Relaxed structures from a DFT study of Zr(OEt)4 adsorbed on α-cristobalite SiO2(101) with 4.9 single silanols per nm²

They can include metastable forms and reference structures, such as a clean host or a free molecule. Learned potentials proposed many of the starting structures, and made any amorphous part.

A slab (C8H36O68Si32Zr), relaxed in r2SCAN+rVV10 with the first 40 atoms held:
145
Lattice="12.8567 0 0 -2.0524 12.6918 0 0 0 32" pbc="T T F"
H 7.08 2.814 5
H 3.353 5.987 5
H -0.375 9.16 5
H 8.755 12.333 5
H 1.73 0.184 5.474
H 10.859 3.357 5.474
H 7.132 6.53 5.474
H 3.405 9.703 5.474
O 5.86 1.102 6.332
O 2.133 4.275 6.332
O 11.262 7.448 6.332
O 7.535 10.621 6.332
Si 6.589 2.542 6.355
Si 2.862 5.715 6.355
Si -0.866 8.888 6.355
Si 8.264 12.061 6.355
Si 2.254 0.294 6.843
O 9.267 0.518 6.773
Si 11.383 3.467 6.843
O 5.539 3.691 6.773
Si 7.656 6.64 6.843
O 1.812 6.864 6.773
Si 3.929 9.813 6.843
O 10.941 10.037 6.773
O 0 2.816 6.898
O 9.129 5.989 6.898
O 5.402 9.162 6.898
O 1.675 12.335 6.898
Si 5.232 0.017 7.345
O 2.383 1.84 7.29
Si 1.505 3.19 7.345
O 11.512 5.013 7.29
Si 10.634 6.363 7.345
O 7.785 8.186 7.29
Si 6.907 9.536 7.345
O 4.058 11.358 7.29
O 7.806 2.577 7.414
O 4.078 5.75 7.414
O 0.351 8.923 7.414
O 9.48 12.096 7.414
Si 9.107 1.721 7.848
Si 1.645 8.063 7.85
O 10.408 2.677 7.863
Si 5.377 4.891 7.853
O 6.68 5.847 7.864
O 2.952 9.014 7.866
Si 10.782 11.239 7.851
O -0.774 12.196 7.864
O 5.265 0.642 8.833
O 1.541 3.837 8.821
O 10.654 7.011 8.823
O 6.906 10.159 8.833
O 8.934 1.146 9.346
O 5.191 4.307 9.348
O 1.392 7.483 9.334
O 10.614 10.669 9.356
O 0.093 2.163 10.224
O 9.202 5.355 10.242
Si 4.614 0.386 10.284
Si 0.877 3.581 10.26
Si 10.003 6.76 10.272
O 5.458 8.53 10.306
Si 6.257 9.935 10.295
O 1.784 11.657 10.261
O 3.588 1.593 10.614
O -0.151 4.776 10.602
O 8.991 7.966 10.635
O 5.28 11.169 10.647
Si 1.933 7.652 10.85
Si 9.417 1.378 10.872
Si 5.673 4.518 10.881
Si -1.743 10.888 10.882
O 3.397 6.998 10.965
O 10.886 0.754 11.128
O 7.146 3.902 11.12
O -0.283 10.262 11.141
O 9.55 2.945 11.235
O 2.082 9.21 11.247
O 5.79 6.081 11.259
O -1.634 12.452 11.262
O 5.756 0.407 11.427
Si 12.432 1.132 11.366
O 2.035 3.587 11.389
Si 8.686 4.302 11.367
O 11.17 6.768 11.391
Si 4.901 7.434 11.374
O 7.462 9.954 11.379
Si 1.276 10.6 11.386
Si 3.359 2.727 11.747
Si 8.793 9.128 11.739
O 8.362 0.627 11.83
O 4.629 3.725 11.834
Si -0.374 5.896 11.752
O 0.904 6.882 11.838
O 10.054 10.124 11.841
Si 5.057 12.288 11.805
O -0.205 1.819 12.832
O 8.875 4.971 12.841
O 4.974 8.035 12.862
O 1.511 11.246 12.863
H 8.077 11.908 13.114
H 0.703 1.785 13.166
O 3.004 2.022 13.174
H 9.787 5.043 13.155
O -0.725 5.167 13.166
H 8.269 7.514 13.227
O 8.613 8.429 13.217
H 2.402 11.153 13.228
H -0.404 4.266 13.285
O 4.805 11.64 13.257
H 3.431 1.182 13.368
H 5.646 7.631 13.476
H 5.573 11.215 13.716
C 8.032 11.716 14.19
H 6.158 5.217 14.326
H 11.193 8.384 14.414
O 7.076 10.677 14.423
O 6.813 7.149 14.483
H 9.03 11.375 14.499
H 8.723 0.632 14.634
H 10.435 1.076 14.71
C 9.713 0.288 14.936
C 6.345 5.96 15.109
H 10.608 6.864 15.104
C 11.163 7.779 15.322
Zr 7.46 8.921 15.303
H 3.892 9.049 15.31
H 8.303 5.219 15.595
H 5.391 6.168 15.61
H -0.672 7.499 15.586
H 4.275 10.658 15.94
H 9.71 0.115 16.014
C 7.36 5.431 16.101
O 9.184 8.898 16.149
C 3.929 9.66 16.215
C 10.51 8.541 16.458
H 7.002 4.507 16.56
H 2.916 9.744 16.616
O 6.165 8.915 16.735
H 11.071 9.458 16.674
H 7.539 6.157 16.898
C 4.861 9.041 17.241
H 10.506 7.936 17.372
H 4.499 8.049 17.538
H 4.896 9.657 18.148

A slab (C8H36O68Si32Zr), relaxed in r2SCAN+rVV10 with the first 40 atoms held:
145
Lattice="12.8567 0 0 -2.0524 12.6918 0 0 0 32" pbc="T T F"
H 7.08 2.814 5
H 3.353 5.987 5
H -0.375 9.16 5
H 8.755 12.333 5
H 1.73 0.184 5.474
H 10.859 3.357 5.474
H 7.132 6.53 5.474
H 3.405 9.703 5.474
O 5.86 1.102 6.332
O 2.133 4.275 6.332
O 11.262 7.448 6.332
O 7.535 10.621 6.332
Si 6.589 2.542 6.355
Si 2.862 5.715 6.355
Si -0.866 8.888 6.355
Si 8.264 12.061 6.355
Si 2.254 0.294 6.843
O 9.267 0.518 6.773
Si 11.383 3.467 6.843
O 5.539 3.691 6.773
Si 7.656 6.64 6.843
O 1.812 6.864 6.773
Si 3.929 9.813 6.843
O 10.941 10.037 6.773
O 0 2.816 6.898
O 9.129 5.989 6.898
O 5.402 9.162 6.898
O 1.675 12.335 6.898
Si 5.232 0.017 7.345
O 2.383 1.84 7.29
Si 1.505 3.19 7.345
O 11.512 5.013 7.29
Si 10.634 6.363 7.345
O 7.785 8.186 7.29
Si 6.907 9.536 7.345
O 4.058 11.358 7.29
O 7.806 2.577 7.414
O 4.078 5.75 7.414
O 0.351 8.923 7.414
O 9.48 12.096 7.414
Si 9.108 1.723 7.848
O 10.409 2.677 7.863
Si 5.377 4.893 7.853
O 6.681 5.846 7.863
Si 1.646 8.063 7.85
O 2.951 9.015 7.865
Si 10.781 11.238 7.853
O -0.775 12.194 7.864
O 5.262 0.62 8.846
O 1.535 3.837 8.821
O 10.678 7.015 8.817
O 6.906 10.157 8.833
O 1.395 7.479 9.334
O 8.931 1.17 9.352
O 5.186 4.321 9.352
O 10.594 10.671 9.359
O 0.111 2.139 10.219
O 9.199 5.348 10.197
Si 10.001 6.754 10.248
Si 4.609 0.366 10.299
Si 0.874 3.568 10.26
O 5.435 8.528 10.287
Si 6.242 9.927 10.288
O 1.754 11.649 10.275
O 3.595 1.584 10.626
O -0.168 4.75 10.609
O 8.979 7.958 10.58
O 5.282 11.173 10.635
Si 9.406 1.4 10.881
Si 5.661 4.536 10.886
Si 1.922 7.645 10.855
Si 11.077 10.868 10.893
O 3.387 6.999 10.988
O 10.876 0.782 11.134
O 7.139 3.925 11.119
O -0.318 10.242 11.142
O 9.535 2.965 11.268
Si 8.677 4.329 11.35
O 5.777 6.096 11.278
O 2.053 9.203 11.259
O -1.673 12.428 11.294
Si 12.429 1.13 11.372
O 2.035 3.584 11.386
O 11.149 6.754 11.386
Si 4.891 7.453 11.388
O 7.438 9.93 11.382
Si 1.238 10.588 11.394
O 5.74 0.366 11.456
Si 3.358 2.726 11.749
Si -0.392 5.883 11.748
Si 8.758 9.083 11.717
O 8.346 0.644 11.825
O 4.625 3.727 11.832
O 0.887 6.865 11.831
O 10.016 10.086 11.842
Si 5.067 12.276 11.809
O -0.196 1.837 12.827
O 8.875 5.071 12.795
O 4.956 8.107 12.845
O 1.454 11.232 12.875
H 9.777 5.053 13.149
H 8.47 7.316 13.074
O 8.544 8.282 13.142
H 0.715 1.804 13.154
O 2.997 2.033 13.181
O -0.749 5.165 13.168
H 8.258 12.04 13.168
H -0.424 4.267 13.297
H 2.325 11.098 13.268
O 4.875 11.606 13.263
H 3.43 1.199 13.389
H 5.563 7.775 13.561
H 5.645 11.15 13.663
H 11.38 9.01 13.809
H 4.841 5.441 14.015
C 8.039 11.879 14.228
H 6.449 4.779 14.349
O 7.347 10.646 14.365
H -0.197 8.013 14.517
H 7.373 12.69 14.547
C -1.09 8.601 14.744
H 10.012 11.128 14.687
C 5.55 5.197 14.807
H 10.456 6.898 14.759
O 6.541 7.398 14.802
H 11.869 0.179 14.921
C 9.323 11.903 15.032
Zr 7.737 8.938 15.331
H 5.095 4.433 15.441
C 10.725 7.732 15.422
H -0.802 9.431 15.392
C 5.892 6.427 15.62
O 9.573 8.466 15.761
H 4.985 6.869 16.049
H 9.124 11.74 16.095
H 11.138 7.291 16.337
H 6.551 6.161 16.456
O 7.012 9.296 17.079
H 4.433 9.08 17.769
C 6.435 9.687 18.29
H 6.22 10.763 18.254
H 5.368 7.844 18.626
C 5.16 8.914 18.566
H 7.158 9.525 19.098
H 4.716 9.233 19.511

A slab (C8H36O68Si32Zr), relaxed in r2SCAN+rVV10 with the first 40 atoms held:
145
Lattice="12.8567 0 0 -2.0524 12.6918 0 0 0 32" pbc="T T F"
H 7.08 2.814 5
H 3.353 5.987 5
H -0.375 9.16 5
H 8.755 12.333 5
H 1.73 0.184 5.474
H 10.859 3.357 5.474
H 7.132 6.53 5.474
H 3.405 9.703 5.474
O 5.86 1.102 6.332
O 2.133 4.275 6.332
O 11.262 7.448 6.332
O 7.535 10.621 6.332
Si 6.589 2.542 6.355
Si 2.862 5.715 6.355
Si -0.866 8.888 6.355
Si 8.264 12.061 6.355
Si 2.254 0.294 6.843
O 9.267 0.518 6.773
Si 11.383 3.467 6.843
O 5.539 3.691 6.773
Si 7.656 6.64 6.843
O 1.812 6.864 6.773
Si 3.929 9.813 6.843
O 10.941 10.037 6.773
O 0 2.816 6.898
O 9.129 5.989 6.898
O 5.402 9.162 6.898
O 1.675 12.335 6.898
Si 5.232 0.017 7.345
O 2.383 1.84 7.29
Si 1.505 3.19 7.345
O 11.512 5.013 7.29
Si 10.634 6.363 7.345
O 7.785 8.186 7.29
Si 6.907 9.536 7.345
O 4.058 11.358 7.29
O 7.806 2.577 7.414
O 4.078 5.75 7.414
O 0.351 8.923 7.414
O 9.48 12.096 7.414
Si 5.38 4.896 7.848
Si 9.107 1.719 7.854
O 10.408 2.675 7.865
O 6.681 5.85 7.862
Si 1.65 8.066 7.851
O 2.954 9.019 7.864
Si 10.775 11.236 7.851
O -0.776 12.188 7.865
O 5.23 0.64 8.833
O 1.534 3.802 8.84
O 10.67 7.01 8.82
O 6.939 10.186 8.82
O 1.456 7.485 9.346
O 10.533 10.654 9.337
O 8.926 1.153 9.36
O 5.204 4.337 9.351
O 9.232 5.32 10.216
O 5.471 8.522 10.212
Si 4.573 0.412 10.291
O 0.089 2.13 10.265
Si 0.878 3.545 10.29
Si 10.004 6.745 10.257
Si 6.275 9.926 10.259
O 1.715 11.703 10.295
O 3.606 1.653 10.64
O -0.144 4.756 10.619
O 8.968 7.933 10.598
O 5.257 11.13 10.61
Si 9.413 1.358 10.892
Si 5.678 4.568 10.88
Si 1.936 7.698 10.878
Si 11.057 10.82 10.86
O -0.334 10.178 11.001
O 10.874 0.734 11.147
O 7.148 3.948 11.135
O 3.412 7.085 11.109
O 9.518 2.92 11.286
O 5.811 6.133 11.263
O 2.053 9.257 11.268
O -1.668 12.379 11.261
O 5.776 0.422 11.376
Si 12.433 1.076 11.392
O 2.012 3.555 11.443
Si 8.699 4.307 11.368
O 11.161 6.757 11.386
Si 4.948 7.493 11.356
O 7.43 9.927 11.389
Si 1.177 10.619 11.388
Si -0.373 5.897 11.746
Si 8.745 9.054 11.748
Si 5.043 12.272 11.729
O 8.356 0.581 11.847
Si 3.382 2.763 11.807
O 4.616 3.815 11.825
O 0.898 6.892 11.826
O 10.021 10.041 11.835
O 8.931 5.014 12.824
O 5.131 8.214 12.811
O -0.198 1.727 12.869
O 1.288 11.261 12.853
H 6.506 2.469 13.115
H 9.842 4.984 13.15
H 4.674 10.562 13.145
H 0.686 1.623 13.243
O -0.731 5.202 13.177
H 6.032 8.219 13.162
O 8.394 8.318 13.159
O 4.839 11.519 13.181
O 3.163 2.099 13.259
H 8.702 7.41 13.267
H -0.301 4.365 13.381
H 1.854 10.822 13.546
H 3.936 1.649 13.672
H 1.399 8.28 13.974
C 6.288 2.339 14.179
H 7.527 12.046 14.186
O 5.534 1.143 14.342
H 5.665 3.186 14.488
H 8.238 1.518 14.627
O 2.928 10.391 14.689
H 7.331 10.354 14.669
H 8.109 3.269 14.834
C 7.581 2.323 14.97
C 1.249 8.666 14.983
H 0.432 9.389 14.958
C 7.687 11.332 14.997
H 8.761 11.257 15.181
Zr 3.829 12.113 15.303
H 0.414 12.536 15.385
H 3.328 8.558 15.526
C 2.52 9.299 15.51
H 0.952 7.831 15.621
H 7.391 2.184 16.038
O 5.577 11.857 16.061
C 6.965 11.769 16.258
H 2.368 9.653 16.538
C 0.296 12.366 16.459
H 9.386 0.057 16.586
H 0.248 11.289 16.631
H 1.399 0.115 16.773
O 2.682 12.426 16.838
H 3.529 1.371 17.073
H 7.158 11.06 17.071
C 3.503 0.285 17.233
H 3.371 0.115 18.308

A slab (C8H36O68Si32Zr), relaxed in r2SCAN+rVV10 with the first 40 atoms held:
145
Lattice="12.8567 0 0 -2.0524 12.6918 0 0 0 32" pbc="T T F"
H 7.08 2.814 5
H 3.353 5.987 5
H -0.375 9.16 5
H 8.755 12.333 5
H 1.73 0.184 5.474
H 10.859 3.357 5.474
H 7.132 6.53 5.474
H 3.405 9.703 5.474
O 5.86 1.102 6.332
O 2.133 4.275 6.332
O 11.262 7.448 6.332
O 7.535 10.621 6.332
Si 6.589 2.542 6.355
Si 2.862 5.715 6.355
Si -0.866 8.888 6.355
Si 8.264 12.061 6.355
Si 2.254 0.294 6.843
O 9.267 0.518 6.773
Si 11.383 3.467 6.843
O 5.539 3.691 6.773
Si 7.656 6.64 6.843
O 1.812 6.864 6.773
Si 3.929 9.813 6.843
O 10.941 10.037 6.773
O 0 2.816 6.898
O 9.129 5.989 6.898
O 5.402 9.162 6.898
O 1.675 12.335 6.898
Si 5.232 0.017 7.345
O 2.383 1.84 7.29
Si 1.505 3.19 7.345
O 11.512 5.013 7.29
Si 10.634 6.363 7.345
O 7.785 8.186 7.29
Si 6.907 9.536 7.345
O 4.058 11.358 7.29
O 7.806 2.577 7.414
O 4.078 5.75 7.414
O 0.351 8.923 7.414
O 9.48 12.096 7.414
Si 5.38 4.896 7.848
Si 10.774 11.236 7.85
Si 9.107 1.719 7.853
O 10.408 2.675 7.865
O 6.681 5.851 7.862
Si 1.649 8.066 7.854
O 2.954 9.018 7.863
O -0.776 12.187 7.865
O 5.234 0.637 8.835
O 1.537 3.795 8.844
O 10.663 7.01 8.821
O 6.953 10.187 8.817
O 10.517 10.653 9.332
O 8.923 1.152 9.357
O 5.206 4.339 9.352
O 1.457 7.496 9.355
O 9.238 5.316 10.222
O 5.475 8.52 10.2
Si 6.276 9.926 10.248
Si 4.572 0.402 10.29
O 0.083 2.132 10.273
Si 0.885 3.541 10.297
Si 10.005 6.743 10.261
O 1.714 11.694 10.284
O 3.61 1.646 10.64
O -0.127 4.761 10.625
O 8.964 7.926 10.612
O 5.255 11.133 10.574
Si 9.41 1.352 10.89
Si 5.681 4.567 10.882
Si 1.934 7.709 10.89
Si 11.051 10.818 10.851
O -0.342 10.167 10.969
O 10.87 0.725 11.141
O 7.151 3.95 11.139
O 3.412 7.098 11.117
O 9.516 2.912 11.288
O 5.807 6.133 11.266
Si 4.951 7.498 11.35
O 2.049 9.266 11.289
O -1.669 12.376 11.253
O 5.766 0.403 11.386
Si 12.427 1.069 11.392
Si 8.703 4.303 11.373
O 11.167 6.758 11.384
O 7.424 9.93 11.386
Si 1.158 10.622 11.382
O 2.019 3.54 11.452
Si 8.739 9.059 11.749
Si 5.042 12.257 11.713
O 8.347 0.573 11.838
Si 3.392 2.752 11.811
O 4.622 3.809 11.827
Si -0.367 5.9 11.75
O 0.9 6.901 11.841
O 10.018 10.041 11.832
O 8.937 5.007 12.829
O 5.148 8.234 12.798
O 1.206 11.277 12.84
O -0.211 1.712 12.873
H 6.055 8.237 13.138
H 4.72 10.499 13.07
O 4.857 11.458 13.141
H 6.509 2.453 13.176
H 9.849 4.977 13.154
O -0.733 5.202 13.178
O 8.378 8.344 13.17
H 0.662 1.581 13.264
O 3.187 2.086 13.264
H 8.706 7.448 13.304
H -0.304 4.364 13.383
H 1.835 10.94 13.536
H 3.941 1.613 13.674
H 7.629 12.106 13.828
C 6.325 2.303 14.245
O 5.622 1.08 14.417
H 8.306 1.535 14.642
H 5.679 3.124 14.58
H 1.839 8.714 14.593
H 8.911 11.137 14.57
O 2.858 10.485 14.687
H 6.712 10.016 14.835
C 8.014 11.726 14.776
H 8.136 3.282 14.862
C 7.637 2.321 15.002
Zr 3.981 12.039 15.329
H 4.146 8.249 15.415
C 2.303 9.357 15.35
H 8.295 12.576 15.401
C 6.975 10.87 15.474
O 5.816 11.605 15.788
H 1.513 9.69 16.034
H 7.475 2.172 16.073
C 3.371 8.591 16.103
H 7.387 10.458 16.404
H 2.941 7.719 16.601
H 3.833 9.224 16.867
O 3.2 12.269 17.075
H 0.782 11.534 17.955
C 2.705 12.414 18.373
H 4.371 0.742 18.495
H 1.99 10.388 18.561
C 1.608 11.406 18.657
H 3.528 12.288 19.087
H 1.223 11.534 19.671

A slab (C8H36O68Si32Zr), relaxed in r2SCAN+rVV10 with the first 40 atoms held:
145
Lattice="12.8567 0 0 -2.0524 12.6918 0 0 0 32" pbc="T T F"
H 7.08 2.814 5
H 3.353 5.987 5
H -0.375 9.16 5
H 8.755 12.333 5
H 1.73 0.184 5.474
H 10.859 3.357 5.474
H 7.132 6.53 5.474
H 3.405 9.703 5.474
O 5.86 1.102 6.332
O 2.133 4.275 6.332
O 11.262 7.448 6.332
O 7.535 10.621 6.332
Si 6.589 2.542 6.355
Si 2.862 5.715 6.355
Si -0.866 8.888 6.355
Si 8.264 12.061 6.355
Si 2.254 0.294 6.843
O 9.267 0.518 6.773
Si 11.383 3.467 6.843
O 5.539 3.691 6.773
Si 7.656 6.64 6.843
O 1.812 6.864 6.773
Si 3.929 9.813 6.843
O 10.941 10.037 6.773
O 0 2.816 6.898
O 9.129 5.989 6.898
O 5.402 9.162 6.898
O 1.675 12.335 6.898
Si 5.232 0.017 7.345
O 2.383 1.84 7.29
Si 1.505 3.19 7.345
O 11.512 5.013 7.29
Si 10.634 6.363 7.345
O 7.785 8.186 7.29
Si 6.907 9.536 7.345
O 4.058 11.358 7.29
O 7.806 2.577 7.414
O 4.078 5.75 7.414
O 0.351 8.923 7.414
O 9.48 12.096 7.414
Si 1.649 8.063 7.841
Si 9.105 1.716 7.855
O 10.406 2.674 7.863
Si 5.38 4.895 7.858
O 6.68 5.851 7.861
O 2.953 9.017 7.867
Si 10.782 11.237 7.858
O -0.775 12.196 7.863
O 5.25 0.697 8.803
O 1.527 3.835 8.823
O 10.676 7.034 8.808
O 6.862 10.134 8.841
O 8.924 1.126 9.348
O 1.438 7.443 9.317
O 5.209 4.37 9.379
O 10.619 10.674 9.369
Si 4.583 0.489 10.249
O 9.18 5.397 10.186
Si 9.983 6.802 10.238
O 1.751 11.761 10.242
O 0.06 2.208 10.262
Si 0.853 3.62 10.267
Si 6.269 10.018 10.337
O 5.485 8.615 10.538
O 3.557 1.698 10.566
O -0.155 4.842 10.586
O 8.976 8.022 10.559
O 5.283 11.258 10.624
Si 1.921 7.708 10.833
Si 9.388 1.384 10.881
Si 5.675 4.585 10.92
Si -1.755 10.902 10.904
O 3.383 7.082 11.101
O 2.07 9.288 11.111
O 10.857 0.775 11.161
O 9.53 2.966 11.166
O 7.152 3.989 11.17
O -0.277 10.326 11.177
Si 8.715 4.344 11.336
O 5.768 6.144 11.343
O 7.529 10.092 11.347
O -1.677 12.472 11.267
O 5.743 0.546 11.363
Si 12.402 1.157 11.393
O 2.01 3.659 11.401
O 11.132 6.812 11.377
Si 1.284 10.678 11.359
Si 4.89 7.483 11.526
Si 3.339 2.797 11.737
Si -0.396 5.964 11.731
Si 8.777 9.146 11.707
O 4.613 3.786 11.847
O 0.863 6.979 11.822
Si 4.992 12.364 11.787
O 8.328 0.668 11.868
O 10.081 10.084 11.864
O 9.034 5.014 12.78
O 1.611 11.256 12.841
O -0.22 1.834 12.859
H 9.956 5.011 13.075
H 8.48 7.369 13.102
O 4.938 8.005 13.087
O 8.433 8.346 13.102
H 2.553 11.33 13.082
H 0.686 1.783 13.193
O 2.986 2.07 13.151
O -0.731 5.241 13.153
H 3 8.782 13.154
O 4.573 11.67 13.173
H -0.355 4.369 13.312
H 3.489 1.288 13.399
H 2.903 6.286 13.635
H 5.275 11.069 13.628
H 6.684 4.598 13.741
C 3.701 8.284 13.821
O 6.388 10.282 14.22
O 7.106 6.487 14.407
C 3.119 7.023 14.41
H 6.993 10.96 14.538
H 3.974 8.995 14.6
C 6.626 5.193 14.659
H 5.565 5.238 14.944
H 2.181 7.26 14.916
Zr 6.846 8.373 14.948
H 3.807 6.588 15.135
H 9.939 6.769 15.135
H 10.272 9.253 15.171
H 8.472 4.433 15.459
C 7.424 4.512 15.753
H 7.04 3.507 15.941
C 10.274 7.282 16.039
C 9.827 8.731 16.028
O 8.427 8.842 15.959
H 11.363 7.216 16.088
O 5.523 8.146 16.333
H 7.367 5.086 16.68
H 9.852 6.757 16.898
H 10.17 9.24 16.936
H 3.675 8.091 17.196
H 4.764 5.847 17.475
C 4.734 8.004 17.478
C 4.985 6.671 18.156
H 4.952 8.828 18.169
H 6.031 6.593 18.459
H 4.358 6.566 19.043

The free adsorbate (C8H20O4Zr), relaxed in r2SCAN+rVV10:
33
C8H20O4Zr
Zr 0.003 0.033 0.024
C 0.005 3.596 -1.708
C 0.832 2.402 -2.142
O 0.607 1.299 -1.312
H 0.191 4.452 -2.361
H -1.059 3.357 -1.748
H 0.253 3.881 -0.685
H 0.587 2.128 -3.176
H 1.9 2.654 -2.118
C -0.428 -3.779 -0.916
C -1.354 -2.659 -1.349
O -0.934 -1.426 -0.839
H -0.399 -3.85 0.172
H 0.586 -3.594 -1.274
H -0.767 -4.737 -1.317
H -2.376 -2.858 -1.001
H -1.391 -2.6 -2.444
C 3.898 -0.33 0.704
C 2.791 -1.008 1.488
O 1.531 -0.67 0.985
H 3.859 -0.626 -0.345
H 3.792 0.755 0.757
H 4.877 -0.602 1.104
H 2.845 -0.719 2.545
H 2.912 -2.098 1.444
C -3.477 0.436 1.857
C -2.269 1.33 2.058
O -1.196 0.923 1.259
H -3.8 0.46 0.815
H -3.234 -0.596 2.116
H -4.308 0.764 2.485
H -2.522 2.369 1.811
H -1.957 1.314 3.11
